Relaxed structures from a DFT study of HBr adsorbed on Si(100)-(2×1), with one H on each dimer atom

They can include metastable forms and reference structures, such as a clean host or a free molecule. Learned potentials proposed many of the starting structures, and made any amorphous part.

A slab (BrH25Si56), relaxed in r2SCAN+rVV10 with the first 32 atoms held:
82
Lattice="10.8715 0 0 0 10.8715 0 0 0 27" pbc="T T F"
H 0.806 0.806 5.006
H 6.239 0.804 5
H 1.912 1.912 5.006
H 7.35 1.914 5
H 3.524 3.524 5.006
H 8.957 3.522 5
H 4.63 4.63 5.006
H 10.068 4.632 5
H 0.804 6.239 5
H 6.242 6.242 5.006
H 7.348 7.348 5.006
H 1.914 7.35 5
H 3.522 8.957 5
H 8.959 8.959 5.006
H 4.632 10.068 5
H 10.066 10.066 5.006
Si 0 0 5.928
Si 5.436 0 5.928
Si 2.718 2.718 5.928
Si 8.154 2.718 5.928
Si 0 5.436 5.928
Si 5.436 5.436 5.928
Si 2.718 8.154 5.928
Si 8.154 8.154 5.928
Si 4.077 1.359 7.287
Si 9.513 1.359 7.287
Si 1.359 4.077 7.287
Si 6.795 4.077 7.287
Si 4.077 6.795 7.287
Si 9.513 6.795 7.287
Si 1.359 9.513 7.287
Si 6.795 9.513 7.287
Si 8.132 0.023 8.643
Si 5.459 2.696 8.643
Si 10.848 2.741 8.644
Si 8.176 5.413 8.644
Si 2.695 5.46 8.644
Si 0.025 8.13 8.644
Si 5.412 8.177 8.644
Si 2.741 10.847 8.644
Si 1.359 1.357 9.917
Si 4.079 4.081 9.918
Si 6.792 6.794 9.918
Si 9.515 9.512 9.917
Si 6.795 1.359 10.082
Si 9.513 4.078 10.083
Si 1.362 6.797 10.086
Si 4.074 9.509 10.086
Si 2.717 2.72 11.227
Si 5.431 5.441 11.24
Si 8.154 8.153 11.227
Si 0.002 10.87 11.237
Si 8.152 2.72 11.481
Si 0.002 5.439 11.482
Si 2.72 8.151 11.497
Si 5.437 10.867 11.479
Si 9.584 1.283 12.721
Si 4.007 1.439 12.714
Si 1.439 4.004 12.72
Si 6.72 4.154 12.723
Si 4.154 6.719 12.747
Si 9.436 6.873 12.719
Si 6.871 9.433 12.719
Si 1.277 9.582 12.737
Si 2.202 0.528 13.918
Si 0.496 2.223 13.937
Si 4.933 3.221 13.941
Si 7.653 5.941 13.941
Si 10.348 8.662 13.95
Si 8.652 10.368 13.94
Si 3.227 4.918 13.951
Si 5.956 7.646 13.951
H 2.59 0.19 15.33
H 0.132 2.591 15.337
H 5.309 2.833 15.333
H 2.842 5.265 15.349
H 8.036 5.562 15.333
H 5.61 8.033 15.347
H 10.702 8.283 15.346
H 8.271 10.748 15.332
H 2.627 9.426 16.038
Br 2.704 8.165 16.71

A slab (BrH25Si56), relaxed in r2SCAN+rVV10 with the first 32 atoms held:
82
Lattice="10.8715 0 0 0 10.8715 0 0 0 27" pbc="T T F"
H 0.806 0.806 5.006
H 6.239 0.804 5
H 1.912 1.912 5.006
H 7.35 1.914 5
H 3.524 3.524 5.006
H 8.957 3.522 5
H 4.63 4.63 5.006
H 10.068 4.632 5
H 0.804 6.239 5
H 6.242 6.242 5.006
H 7.348 7.348 5.006
H 1.914 7.35 5
H 3.522 8.957 5
H 8.959 8.959 5.006
H 4.632 10.068 5
H 10.066 10.066 5.006
Si 0 0 5.928
Si 5.436 0 5.928
Si 2.718 2.718 5.928
Si 8.154 2.718 5.928
Si 0 5.436 5.928
Si 5.436 5.436 5.928
Si 2.718 8.154 5.928
Si 8.154 8.154 5.928
Si 4.077 1.359 7.287
Si 9.513 1.359 7.287
Si 1.359 4.077 7.287
Si 6.795 4.077 7.287
Si 4.077 6.795 7.287
Si 9.513 6.795 7.287
Si 1.359 9.513 7.287
Si 6.795 9.513 7.287
Si 8.131 0.024 8.644
Si 5.459 2.696 8.644
Si 10.849 2.74 8.643
Si 8.176 5.413 8.643
Si 2.695 5.46 8.644
Si 0.025 8.131 8.644
Si 5.411 8.177 8.644
Si 2.741 10.846 8.644
Si 1.359 1.356 9.917
Si 4.078 4.08 9.918
Si 6.791 6.793 9.918
Si 9.515 9.513 9.917
Si 6.793 1.358 10.083
Si 9.513 4.077 10.081
Si 1.363 6.799 10.086
Si 4.074 9.509 10.087
Si 2.718 2.718 11.227
Si 5.431 5.441 11.241
Si 8.152 8.155 11.227
Si 0.002 10.869 11.238
Si 8.152 2.72 11.48
Si 0.005 5.436 11.479
Si 2.721 8.152 11.498
Si 5.433 10.87 11.482
Si 9.588 1.288 12.72
Si 3.998 1.436 12.719
Si 1.439 4.001 12.717
Si 6.718 4.152 12.723
Si 4.153 6.718 12.749
Si 9.433 6.865 12.713
Si 6.868 9.433 12.72
Si 1.29 9.595 12.74
Si 2.208 0.526 13.95
Si 0.502 2.221 13.938
Si 4.932 3.218 13.94
Si 7.652 5.938 13.94
Si 10.343 8.67 13.919
Si 8.648 10.376 13.936
Si 3.226 4.915 13.951
Si 5.955 7.644 13.951
H 2.586 0.178 15.348
H 0.123 2.603 15.331
H 5.311 2.835 15.332
H 2.838 5.254 15.348
H 8.04 5.562 15.332
H 10.674 8.282 15.332
H 8.28 10.74 15.336
H 5.617 8.028 15.351
H 1.433 8.24 16.071
Br 2.739 8.17 16.651

A slab (BrH25Si56), relaxed in r2SCAN+rVV10 with the first 32 atoms held:
82
Lattice="10.8715 0 0 0 10.8715 0 0 0 27" pbc="T T F"
H 0.806 0.806 5.006
H 6.239 0.804 5
H 1.912 1.912 5.006
H 7.35 1.914 5
H 3.524 3.524 5.006
H 8.957 3.522 5
H 4.63 4.63 5.006
H 10.068 4.632 5
H 0.804 6.239 5
H 6.242 6.242 5.006
H 7.348 7.348 5.006
H 1.914 7.35 5
H 3.522 8.957 5
H 8.959 8.959 5.006
H 4.632 10.068 5
H 10.066 10.066 5.006
Si 0 0 5.928
Si 5.436 0 5.928
Si 2.718 2.718 5.928
Si 8.154 2.718 5.928
Si 0 5.436 5.928
Si 5.436 5.436 5.928
Si 2.718 8.154 5.928
Si 8.154 8.154 5.928
Si 4.077 1.359 7.287
Si 9.513 1.359 7.287
Si 1.359 4.077 7.287
Si 6.795 4.077 7.287
Si 4.077 6.795 7.287
Si 9.513 6.795 7.287
Si 1.359 9.513 7.287
Si 6.795 9.513 7.287
Si 8.13 0.024 8.643
Si 5.458 2.695 8.644
Si 10.849 2.742 8.644
Si 8.178 5.413 8.644
Si 2.695 5.458 8.644
Si 0.024 8.13 8.643
Si 5.413 8.178 8.643
Si 2.741 10.849 8.644
Si 1.361 1.361 9.919
Si 4.077 4.077 9.918
Si 6.796 6.796 9.916
Si 9.511 9.511 9.915
Si 6.794 1.36 10.084
Si 9.514 4.077 10.085
Si 1.359 6.793 10.085
Si 4.077 9.514 10.085
Si 10.87 0 11.228
Si 2.718 2.721 11.239
Si 5.437 5.437 11.229
Si 8.154 8.154 11.232
Si 5.437 0 11.488
Si 8.153 2.719 11.484
Si 0.002 5.435 11.489
Si 2.721 8.151 11.484
Si 9.588 1.28 12.721
Si 4.007 1.442 12.731
Si 1.439 4.003 12.735
Si 6.717 4.155 12.721
Si 4.155 6.715 12.724
Si 9.435 6.871 12.726
Si 6.872 9.435 12.726
Si 1.276 9.582 12.717
Si 2.202 0.508 13.922
Si 0.498 2.213 13.946
Si 7.646 5.942 13.944
Si 5.943 7.645 13.944
Si 10.362 8.661 13.946
Si 8.66 10.365 13.945
Si 4.934 3.232 13.954
Si 3.228 4.933 13.957
H 2.579 0.105 15.318
H 0.112 2.576 15.34
H 5.336 2.849 15.338
H 2.85 5.332 15.342
H 8.023 5.562 15.337
H 5.563 8.023 15.337
H 10.746 8.285 15.338
H 8.283 10.747 15.338
H 2.658 1.508 16.625
Br 2.741 2.61 17.529

A slab (BrH25Si56), relaxed in r2SCAN+rVV10 with the first 32 atoms held:
82
Lattice="10.8715 0 0 0 10.8715 0 0 0 27" pbc="T T F"
H 0.806 0.806 5.006
H 6.239 0.804 5
H 1.912 1.912 5.006
H 7.35 1.914 5
H 3.524 3.524 5.006
H 8.957 3.522 5
H 4.63 4.63 5.006
H 10.068 4.632 5
H 0.804 6.239 5
H 6.242 6.242 5.006
H 7.348 7.348 5.006
H 1.914 7.35 5
H 3.522 8.957 5
H 8.959 8.959 5.006
H 4.632 10.068 5
H 10.066 10.066 5.006
Si 0 0 5.928
Si 5.436 0 5.928
Si 2.718 2.718 5.928
Si 8.154 2.718 5.928
Si 0 5.436 5.928
Si 5.436 5.436 5.928
Si 2.718 8.154 5.928
Si 8.154 8.154 5.928
Si 4.077 1.359 7.287
Si 9.513 1.359 7.287
Si 1.359 4.077 7.287
Si 6.795 4.077 7.287
Si 4.077 6.795 7.287
Si 9.513 6.795 7.287
Si 1.359 9.513 7.287
Si 6.795 9.513 7.287
Si 8.131 0.024 8.644
Si 5.459 2.695 8.643
Si 10.849 2.74 8.644
Si 8.177 5.413 8.644
Si 2.695 5.46 8.644
Si 0.024 8.131 8.644
Si 5.412 8.177 8.643
Si 2.741 10.848 8.644
Si 1.359 1.357 9.918
Si 4.077 4.078 9.917
Si 6.794 6.795 9.917
Si 9.515 9.513 9.918
Si 6.795 1.359 10.084
Si 9.513 4.077 10.084
Si 1.36 6.796 10.085
Si 4.076 9.512 10.085
Si 2.718 2.718 11.23
Si 5.437 5.435 11.234
Si 8.154 8.154 11.23
Si 0.002 10.87 11.236
Si 5.435 0 11.484
Si 8.155 2.717 11.484
Si 0 5.437 11.484
Si 2.717 8.155 11.49
Si 9.589 1.282 12.726
Si 3.999 1.436 12.722
Si 1.435 3.999 12.721
Si 6.719 4.152 12.725
Si 4.154 6.717 12.729
Si 9.436 6.873 12.722
Si 6.873 9.437 12.721
Si 1.282 9.59 12.736
Si 2.212 0.514 13.948
Si 0.506 2.213 13.944
Si 4.932 3.221 13.943
Si 3.226 4.919 13.942
Si 7.651 5.94 13.943
Si 5.953 7.646 13.941
Si 10.358 8.66 13.948
Si 8.659 10.366 13.944
H 2.595 0.148 15.342
H 0.129 2.595 15.337
H 5.307 2.844 15.337
H 2.845 5.287 15.338
H 8.027 5.565 15.337
H 5.586 8.026 15.338
H 10.723 8.276 15.342
H 8.277 10.743 15.337
H 2.996 7.917 15.628
Br 2.691 8.175 16.992
